Relaxed structures from a DFT study of the reaction C6H5O* + H* → phenol at a full inhibitor layer of phenol (bound by phenol + OH* → C6H5O* + H2O; 3.6 per nm²) on amorphous Al2O3 with 7.2 OH per nm²

They can include metastable forms and reference structures, such as a clean host or a free molecule. Learned potentials proposed many of the starting structures, and made any amorphous part.

A slab (Al36C24H30O61), relaxed in r2SCAN+rVV10 with the first 52 atoms held:
151
Lattice="10.3634 0 0 -0.0736 10.699 0 0 0 32.5" pbc="T T F"
H 0.559 4.656 6
H 9.607 0.713 6.199
H 5.632 10.403 6.731
O 0.467 5.129 6.829
O 9.748 10.666 6.761
H 9.216 6.821 7.071
O 5.081 10.394 7.52
H 5.85 3.325 7.611
H 1.074 0.032 7.696
O 8.667 6.339 7.703
O 9.895 2.857 7.856
O 7.309 9.059 7.923
O 7.394 1.112 8.008
O 5.21 2.731 8.013
O 2.407 3.369 8.13
Al 9.449 4.684 8.081
Al 1.776 5.05 8.104
O 2.843 6.349 8.106
Al 8.641 10.293 8.097
O 1.708 0.529 8.281
Al 1.059 2.227 8.485
Al 5.694 1.061 8.626
O 7.882 4.029 8.639
O 9.609 8.793 8.656
Al 8.473 2.212 8.85
Al 5.698 9.097 8.78
Al 8.071 7.672 8.858
O 3.776 9.044 9.201
Al 3.864 3.176 9.336
O 0.419 4.942 9.326
O 9.387 0.712 9.424
Al 3.141 7.388 9.432
O 4.031 1.361 9.509
O 6.329 7.542 9.528
Al 2.936 10.63 9.5
O 5.972 10.427 9.972
Al 6.879 4.149 10.114
O 0.801 2.328 10.245
O 5.134 4.168 10.174
Al 10.305 8.272 10.16
O 1.593 7.613 10.329
O 9.011 7.104 10.36
O 7.605 2.534 10.503
O 2.728 4.054 10.619
Al 0.226 0.58 10.739
O 4.096 6.629 10.674
Al 0.954 4.024 10.781
O 1.936 10.629 10.955
O 7.274 5.504 11.122
Al 5.875 6.843 11.183
O 9.971 9.604 11.252
Al 4.009 4.947 11.604
Al 5.874 10.119 11.637
Al 8.893 5.924 11.695
O 10.079 4.568 11.95
Al 8.003 1.812 12.096
Al 2.008 7.281 12.089
O 9.721 1.302 12.193
O 6.369 8.458 12.193
O 4.39 10.561 12.506
O 6.877 0.532 12.599
O 2.499 5.655 12.606
O 5.233 5.976 12.621
O 0.301 7.454 12.678
Al 2.557 10.423 12.682
O 4.496 3.582 12.771
Al 10.118 9.157 12.905
O 2.752 8.56 13.063
O 7.578 3.103 13.175
O 2.307 1.472 13.309
O 8.643 5.942 13.496
O 0.907 10.264 13.525
Al 0.383 1.25 13.705
Al 3.523 2.562 13.801
Al 5.998 3.365 13.8
Al 9.747 4.371 13.828
Al 7.091 8.538 13.862
Al 5.413 0.254 14.028
O 8.837 8.633 13.961
O 0.159 2.884 14.319
Al 5.137 6.183 14.325
Al 2.28 5.44 14.353
Al 9.97 7.06 14.443
O 5.075 1.918 14.499
O 0.577 5.54 14.553
O 6.514 7.171 14.778
O 6.654 10.001 14.831
O 9.413 0.821 14.929
O 2.875 3.843 14.885
O 6.035 4.751 14.913
O 3.512 6.651 14.891
Al 2.834 8.395 14.934
O 3.924 9.999 14.916
Al 7.651 5.635 15.065
O 0.986 8.071 15.177
O 8.642 4.171 15.337
Al 9.26 2.523 15.687
Al 8.081 10.631 15.731
H 2.556 3.548 15.772
O 8.856 6.757 15.916
H 3.876 10.221 15.857
H 0.888 8.253 16.124
H 8.55 7.611 16.284
O 7.707 1.575 16.44
H 5.392 8.038 16.668
O 2.791 8.657 16.723
O 8.498 9.366 16.871
O 10.206 2.531 17.16
C 0.909 3.276 17.444
H 2.253 1.599 17.462
H 10.2 5.132 17.475
C 7.013 1.845 17.598
C 2.175 2.677 17.576
C 0.803 4.664 17.616
C 4.945 8.132 17.651
H 6.048 10.582 17.683
H 7.789 3.837 17.783
C 3.594 8.481 17.777
C 3.295 3.453 17.887
C 1.924 5.422 17.924
H 4.262 2.975 17.971
C 3.178 4.827 18.062
H 1.82 6.493 18.061
C 9.101 9.357 18.096
H 9.456 0.793 18.236
C 6.217 0.854 18.163
C 7.155 3.079 18.227
H 4.046 5.431 18.299
H 9.044 7.207 18.253
H 6.767 7.658 18.675
C 9.316 8.134 18.742
C 9.492 10.536 18.731
C 5.72 7.915 18.786
C 3.056 8.642 19.061
H 2.015 8.93 19.152
C 5.587 1.085 19.38
C 6.516 3.3 19.441
H 4.984 0.297 19.815
H 6.632 4.259 19.933
C 5.74 2.306 20.026
C 9.87 8.103 20.016
C 10.044 10.49 20.005
C 5.174 8.043 20.057
C 3.836 8.413 20.183
H 0.044 0.721 20.481
H 10.026 7.144 20.499
C 10.225 9.279 20.663
H 5.786 7.874 20.935
H 5.247 2.487 20.973
H 3.394 8.527 21.167
H 0.287 9.252 21.659

A slab (Al36C18H24O60), relaxed in r2SCAN+rVV10 with the first 52 atoms held:
138
Lattice="10.3634 0 0 -0.0736 10.699 0 0 0 32.5" pbc="T T F"
H 0.559 4.656 6
H 9.607 0.713 6.199
H 5.632 10.403 6.731
O 0.467 5.129 6.829
O 9.748 10.666 6.761
H 9.216 6.821 7.071
O 5.081 10.394 7.52
H 5.85 3.325 7.611
H 1.074 0.032 7.696
O 8.667 6.339 7.703
O 9.895 2.857 7.856
O 7.309 9.059 7.923
O 7.394 1.112 8.008
O 5.21 2.731 8.013
O 2.407 3.369 8.13
Al 9.449 4.684 8.081
Al 1.776 5.05 8.104
O 2.843 6.349 8.106
Al 8.641 10.293 8.097
O 1.708 0.529 8.281
Al 1.059 2.227 8.485
Al 5.694 1.061 8.626
O 7.882 4.029 8.639
O 9.609 8.793 8.656
Al 8.473 2.212 8.85
Al 5.698 9.097 8.78
Al 8.071 7.672 8.858
O 3.776 9.044 9.201
Al 3.864 3.176 9.336
O 0.419 4.942 9.326
O 9.387 0.712 9.424
Al 3.141 7.388 9.432
O 4.031 1.361 9.509
O 6.329 7.542 9.528
Al 2.936 10.63 9.5
O 5.972 10.427 9.972
Al 6.879 4.149 10.114
O 0.801 2.328 10.245
O 5.134 4.168 10.174
Al 10.305 8.272 10.16
O 1.593 7.613 10.329
O 9.011 7.104 10.36
O 7.605 2.534 10.503
O 2.728 4.054 10.619
Al 0.226 0.58 10.739
O 4.096 6.629 10.674
Al 0.954 4.024 10.781
O 1.936 10.629 10.955
O 7.274 5.504 11.122
Al 5.875 6.843 11.183
O 9.971 9.604 11.252
Al 4.009 4.947 11.604
Al 8.884 5.924 11.695
Al 5.939 10.148 11.685
O 10.102 4.596 11.965
Al 8.071 1.759 12.065
Al 1.983 7.257 12.05
O 9.825 1.363 12.185
O 6.326 8.415 12.19
O 7.309 0.261 12.417
O 2.495 5.654 12.615
O 5.222 5.959 12.617
O 4.459 10.594 12.642
O 0.323 7.504 12.739
Al 2.573 10.44 12.656
O 4.507 3.557 12.796
O 2.78 8.563 12.907
Al 10.086 9.206 12.908
O 7.536 2.954 13.216
O 2.31 1.477 13.296
O 8.678 5.971 13.499
O 0.927 10.258 13.543
Al 0.427 1.28 13.693
Al 3.515 2.56 13.814
Al 9.817 4.421 13.845
Al 7.073 8.588 13.826
Al 5.985 3.277 13.854
O 8.839 8.679 14.016
O 0.213 2.921 14.332
Al 5.169 6.188 14.313
Al 5.024 0.068 14.402
Al 2.308 5.452 14.363
Al 10.002 7.118 14.489
O 4.992 1.852 14.582
O 0.614 5.603 14.595
Al 2.842 8.399 14.689
O 6.539 7.185 14.762
O 6.546 10.032 14.802
O 9.422 0.863 14.893
O 2.89 3.861 14.898
O 6.055 4.741 14.902
O 3.527 6.697 14.885
Al 7.668 5.652 15.037
O 3.698 9.81 15.145
O 8.674 4.199 15.308
O 1.129 8.089 15.29
Al 8.084 0.009 15.597
Al 9.27 2.55 15.659
H 2.573 3.568 15.787
O 8.869 6.774 15.938
H 0.891 8.613 16.079
H 8.491 7.593 16.298
O 7.671 1.633 16.365
H 0.413 10.69 16.715
O 8.383 9.516 16.827
O 10.205 2.537 17.149
H 2.278 1.659 17.428
C 0.89 3.302 17.441
C 6.995 1.839 17.541
H 10.161 5.154 17.482
C 0.285 9.975 17.519
H 5.906 10.638 17.461
C 2.171 2.729 17.569
C 0.767 4.69 17.619
C 9.403 9.356 17.694
C 3.28 3.517 17.878
H 7.871 3.766 17.883
C 1.88 5.466 17.915
C 6.136 0.853 18.026
H 4.256 3.054 17.951
C 3.143 4.89 18.049
H 1.755 6.536 18.041
C 7.192 3.012 18.264
H 4.009 5.501 18.273
H 2.287 10.191 18.254
C 1.327 9.709 18.407
C 9.225 8.486 18.775
H 8.257 8.016 18.906
C 5.511 1.029 19.254
C 6.556 3.176 19.488
C 1.145 8.841 19.475
H 4.854 0.253 19.631
C 10.267 8.237 19.654
C 5.721 2.186 19.994
H 6.724 4.084 20.054
H 1.958 8.635 20.16
H 10.112 7.557 20.483
H 5.23 2.32 20.949
